Relaxed structures: amorphous In60Zn40 oxide

A learned potential made each cell by melting and quenching, and DFT then relaxed it at 0 K.

A cell of the glass, with its volume free (In26O56Zn17), relaxed in r2SCAN+rVV10:
99
Lattice="10.888 0 0 0 10.888 0 0 0 10.888" pbc="T T T"
O 7.102 0.288 0.115
O 3.815 4.428 0.161
In 10.45 4.989 0.155
O 9.8 1.057 0.39
In 7.982 2.249 0.389
Zn 5.754 4.099 0.556
In 1.141 8.426 0.567
In 2.491 2.89 0.669
Zn 6.891 7.645 0.718
Zn 4.204 6.312 0.838
O 2.112 10.211 0.924
In 8.849 10.195 1.073
O 8.972 3.897 1.179
O 5.462 8.917 1.168
In 5.325 0.2 1.347
O 10.864 6.752 1.287
O 0.908 4.087 1.547
O 2.709 7.292 1.51
O 6.215 2.453 1.675
O 10.581 9.446 2.045
O 7.945 6.981 2.166
O 2.695 1.847 2.436
In 1.268 0.262 2.482
In 1.485 5.949 2.649
O 5.019 6.17 2.66
In 10.161 3.328 2.757
In 9.637 7.736 2.941
In 4.39 8.273 2.925
O 7.869 10.557 2.893
O 4.412 10.376 3.141
O 10.822 1.509 3.497
Zn 6.305 2.361 3.615
Zn 6.763 6.521 3.554
O 8.253 2.683 3.842
Zn 8.965 0.826 3.906
O 2.41 4.543 3.853
Zn 3.277 2.743 4.026
O 0.416 7.139 4.033
Zn 4.201 5.352 4.154
Zn 6.728 9.888 4.328
O 10.388 4.593 4.378
O 3.023 7.553 4.381
O 1.707 10.528 4.429
O 5.026 3.496 4.491
O 5.94 8.129 4.573
Zn 1.437 8.677 4.603
O 8.884 7.973 4.928
O 5.925 0.837 4.965
In 3.874 10.87 5.074
O 7.013 5.565 5.194
In 8.524 4.125 5.305
Zn 1.289 4.539 5.395
In 0.7 1.226 5.607
O 2.865 1.692 5.708
O 9.502 0.754 5.759
In 10.299 6.87 6.037
O 3.934 5.381 6.08
O 7.377 9.844 6.233
In 7.106 7.534 6.386
O 0.47 8.797 6.404
In 5.524 4.197 6.483
In 3.145 7.181 6.486
O 3.441 9.364 6.548
In 9.43 9.714 6.62
In 7.236 1.002 6.677
O 0.925 3.125 6.722
O 1.215 6.013 6.754
O 7.312 3.078 6.856
O 9.337 5.126 6.921
O 8.936 7.863 7.542
O 0.953 0.541 7.672
Zn 2.423 2.15 7.718
O 6.446 5.681 7.799
In 1.585 9.443 8.042
Zn 4.665 9.765 8.033
O 4.088 3.213 8.125
In 0.072 4.516 8.062
O 5.849 0.496 8.253
O 6.136 8.492 8.272
O 8.905 0.096 8.364
In 7.965 4.466 8.61
O 3.608 6.852 8.559
In 3.224 4.91 9.034
O 9.657 3.152 9.126
Zn 5.529 6.85 9.071
O 3.199 9.703 9.247
In 7.274 9.996 9.228
In 10.518 1.261 9.261
Zn 5.251 2.042 9.31
Zn 9.539 7.7 9.377
O 9.348 5.801 9.54
O 0.334 8.679 9.57
O 1.276 4.85 9.679
O 1.671 1.914 9.834
O 6.732 3.266 9.889
Zn 2.767 0.298 10.288
O 8.289 8.682 10.583
O 5.91 6.113 10.818
O 4.242 1.416 10.872

A cell of the glass, with its volume free (In26O56Zn17), relaxed in r2SCAN+rVV10:
99
Lattice="10.8701 0 0 0 10.8701 0 0 0 10.8701" pbc="T T T"
O 8.129 9.715 0.11
In 2.096 3.841 0.258
In 8.002 3.042 0.419
Zn 4.036 9.306 0.373
O 3.8 2.574 0.496
O 6.362 4.599 0.617
O 0.417 8.653 0.841
O 9.108 1.206 0.857
In 4.996 6.412 0.876
Zn 9.375 8.237 0.944
O 2.524 10.631 0.942
O 1.133 5.481 1.192
O 6.4 1.779 1.317
Zn 7.859 5.818 1.421
O 3.138 7.707 1.501
O 1.178 2.479 1.655
O 5.444 9.788 1.653
In 7.306 10.754 1.807
Zn 2.816 1.406 1.877
In 5.117 3.362 1.984
O 8.891 4.069 1.991
In 10.548 1.253 2.319
O 4.113 5.162 2.345
Zn 10.487 5.08 2.351
O 9.386 6.762 2.393
In 1.823 9.316 2.439
O 6.492 6.809 2.489
In 2.305 6.136 2.89
O 8.66 9.566 2.922
O 3.857 2.022 3.368
Zn 5.109 9.727 3.546
O 0.596 10.661 3.473
Zn 8.197 3.445 3.685
O 6.264 3.759 3.786
In 8.134 7.648 3.817
O 9.194 1.699 3.922
O 0.909 4.892 3.895
O 1.5 7.846 3.896
O 6.536 0.309 3.952
In 5.427 5.86 4.045
O 3.227 10.015 4.177
Zn 5.672 1.969 4.379
O 5.012 8.025 4.523
O 3.436 5.937 4.807
In 8.441 10.691 4.753
Zn 0.169 9.178 4.892
In 2.985 0.949 5.122
O 9.331 4.141 5.103
Zn 10.482 5.742 5.155
O 9.908 7.577 5.253
In 3.051 8.098 5.329
O 7.023 6.267 5.353
O 7.686 8.925 5.506
In 2.252 4.451 5.584
In 10.329 2.267 5.675
O 1.612 2.454 5.775
O 10.198 0.04 5.937
O 4.667 1.861 6.008
Zn 7.795 4.697 6.239
In 5.97 8.129 6.406
O 1.401 8.81 6.611
O 7.121 2.742 6.685
O 0.84 5.475 6.714
O 4.986 9.979 6.727
Zn 8.737 7.562 6.781
Zn 5.316 3.469 7.233
O 3.481 4.255 7.317
O 3.943 7.57 7.274
O 2.394 0.39 7.372
In 6.064 0.774 7.352
Zn 0.532 10.551 7.413
O 9.002 5.684 7.492
Zn 0.942 7.257 7.569
O 10.072 2.651 7.657
In 2.643 2.374 8.006
O 7.239 7.688 8.024
Zn 8.258 2.876 8.247
O 6.041 5.035 8.16
In 3.549 9.598 8.172
O 7.565 10.465 8.191
In 10.68 4.581 8.451
O 4.677 1.994 8.567
In 4.223 5.954 8.588
In 7.676 5.844 9.166
O 0.423 6.505 9.202
O 10.799 10.699 9.202
O 1.361 3.331 9.287
O 7.329 1.842 9.639
In 8.891 0.329 9.68
O 8.894 4.154 9.713
O 2.464 8.821 9.711
In 6.759 8.865 9.682
O 5.008 10.266 9.719
O 5.188 7.48 10.01
In 5.295 1.366 10.415
O 3.268 5.568 10.384
Zn 1.133 10.097 10.495
In 1.661 7.108 10.747
O 8.049 7.082 10.75

A cell of the glass, with its volume free (In26O56Zn17), relaxed in r2SCAN+rVV10:
99
Lattice="10.8605 0 0 0 10.8605 0 0 0 10.8605" pbc="T T T"
O 6.642 0.586 0.062
O 3.289 7.034 0.073
In 8.042 9.869 0.108
Zn 10.623 1.267 0.241
O 4.137 1.377 0.417
Zn 5.824 2.411 0.542
In 2.884 3.071 0.499
O 1.417 4.613 0.546
O 8.733 7.984 0.723
O 6.146 8.843 0.924
In 8.385 4.079 1.053
Zn 10.392 6.969 1.178
Zn 1.736 9.439 1.199
Zn 2.871 5.815 1.409
In 5.118 10.648 1.421
O 9.565 2.387 1.55
O 7.132 5.934 1.586
O 0.515 0.071 1.787
O 4.17 4.359 1.861
O 3.44 9.587 2.037
O 9.917 5.269 2.083
O 6.846 2.999 2.174
O 0.637 8.144 2.25
O 8.196 10.251 2.295
Zn 0.65 4.229 2.533
Zn 5.921 4.803 2.511
In 7.297 7.904 2.468
O 2.14 2.837 2.559
In 8.176 1.459 2.827
In 10.09 9.637 3.006
O 2.041 5.645 3.146
O 5.46 0.28 3.367
In 0.976 1.408 3.424
O 8.953 7.66 3.714
In 3.422 4.121 3.934
Zn 9.308 5.66 3.906
O 9.927 0.773 4.059
In 1.339 7.335 4.121
O 6.054 8.484 4.059
In 3.842 9.842 4.06
O 5.503 5.217 4.402
O 0.294 3.295 4.529
O 2.227 0.371 4.803
O 8.293 4.248 4.784
O 0.196 9.041 4.805
O 7.492 1.655 4.906
In 6.687 10.448 4.92
O 3.056 8.152 4.978
O 4.445 2.667 5.082
Zn 6.117 6.929 5.209
O 10.73 6.243 5.32
In 6.342 3.446 5.365
In 9.479 2.349 5.507
O 2.801 4.937 5.802
In 9.461 8.023 5.839
O 8.209 9.733 6.036
O 4.833 10.508 5.996
In 0.797 4.521 6.269
Zn 3.511 6.575 6.254
In 0.818 10.309 6.279
In 3.468 1.395 6.389
O 7.829 6.889 6.485
Zn 8.368 5.108 6.614
O 5.178 7.475 6.866
O 10.409 0.994 6.969
O 1.879 2.696 7.134
O 9.717 3.818 7.135
In 3.881 9.12 7.236
O 6.755 4.135 7.413
O 2.489 7.65 7.547
O 2.399 10.655 7.522
O 10.417 9.009 7.577
Zn 6.84 7.784 7.905
In 8.916 10.555 7.864
O 7.618 1.324 7.978
Zn 2.9 3.82 8.26
O 1.335 5.15 8.336
O 4.329 1.474 8.359
Zn 0.526 2.004 8.372
In 8.25 3.157 8.749
In 6.004 0.4 8.878
O 7.323 9.421 8.882
Zn 5.696 4.666 9.101
O 4.541 9.64 9.257
O 6.275 6.597 9.435
In 1.978 7.016 9.354
Zn 10.825 8.988 9.537
In 2.917 0.26 9.586
O 10.102 2.72 9.649
O 3.934 4.221 9.715
In 0.017 4.735 9.877
O 8.866 5.073 10.034
O 9.751 10.595 9.98
O 1.578 1.739 10.145
O 0.081 7.048 10.15
O 1.789 9.374 10.128
O 6.844 3.532 10.285
In 4.993 7.922 10.385
Zn 7.827 6.587 10.593

A cell of the glass, with its volume free (In26O56Zn17), relaxed in r2SCAN+rVV10:
99
Lattice="10.8499 0 0 0 10.8499 0 0 0 10.8499" pbc="T T T"
O 0.969 0.739 0.006
In 5.798 0.499 0.109
In 2.496 10.189 0.124
Zn 3.424 2.783 0.167
In 8.669 2.851 0.178
O 2.086 5.977 0.182
O 10.229 6.22 0.497
O 0.909 8.703 0.482
O 6.253 9.478 0.747
O 4.679 4.269 0.81
Zn 10.406 10.409 0.838
O 4.542 7.086 0.917
O 7.492 7.159 1.136
O 9.371 1.328 1.478
O 0.308 3.799 1.585
Zn 3.425 5.64 1.599
Zn 8.054 8.904 1.615
O 7.891 4 1.657
Zn 0.795 7.136 1.693
O 6.106 1.681 1.797
O 2.872 2.151 1.88
O 3.581 10.149 1.909
In 0.774 1.813 2.038
Zn 4.869 8.631 1.959
In 8.782 5.851 2.07
In 5.979 3.862 2.411
O 0.585 10.625 2.567
In 7.821 1.004 2.88
In 4.26 1.123 3.026
O 2.064 6.012 2.985
O 9.961 7.513 3.006
O 8.433 9.93 3.122
Zn 2.227 9.8 3.324
In 0.766 4.456 3.547
O 6.789 5.413 3.686
O 4.401 8.143 3.803
O 5.023 2.875 4.007
O 9.614 4.98 3.952
In 10.258 9.606 3.999
O 5.914 0.095 4.073
O 0.997 2.531 4.103
Zn 5.708 6.771 4.446
O 1.231 8.525 4.398
O 3.116 0.18 4.603
O 8.169 2.166 4.595
In 2.657 7.078 4.787
In 10.005 6.828 5.029
In 7.933 4.372 5.199
In 4.726 9.628 5.406
O 10.837 0.191 5.5
Zn 4.44 3.941 5.535
O 4.208 5.813 5.455
In 6.275 1.54 5.554
In 1.842 1.45 5.707
O 0.889 5.81 5.753
O 9.431 8.705 5.904
O 6.011 7.946 6.028
In 9.53 1.65 6.322
O 6.266 3.564 6.306
O 8.431 6.157 6.319
O 3.317 8.35 6.484
O 3.277 2.853 6.645
O 5.066 0.346 6.789
O 0.525 2.522 6.989
O 8.963 3.672 6.973
Zn 0.058 4.337 7.004
Zn 10.755 9.73 6.996
In 7.772 8.035 7.076
O 7.681 1.127 7.201
Zn 4.632 6.9 7.172
Zn 1.296 6.679 7.571
O 2.147 0.441 7.766
Zn 2.502 9.381 7.877
In 4 1.418 8.146
O 3.023 6.022 8.125
O 10.095 0.292 8.196
In 7.065 2.935 8.174
Zn 3.229 4.132 8.184
O 0.69 8.415 8.188
Zn 8.836 5.371 8.379
O 0.005 5.55 8.557
O 6.855 9.291 8.571
O 4.998 3.24 8.878
O 8.537 7.236 8.939
In 0.723 1.661 8.974
In 8.268 10.71 8.978
O 5.475 6.541 9.072
O 3.436 9.051 9.532
O 2.163 3.24 9.582
O 7.609 4.353 9.593
O 10.19 3.067 9.718
O 7.341 1.482 9.941
In 10.323 7.839 9.936
Zn 5.725 4.792 10.037
In 3.501 7.051 9.956
In 6.773 7.832 10.149
O 3.955 0.933 10.213
In 0.606 4.613 10.468
O 9.052 9.487 10.66
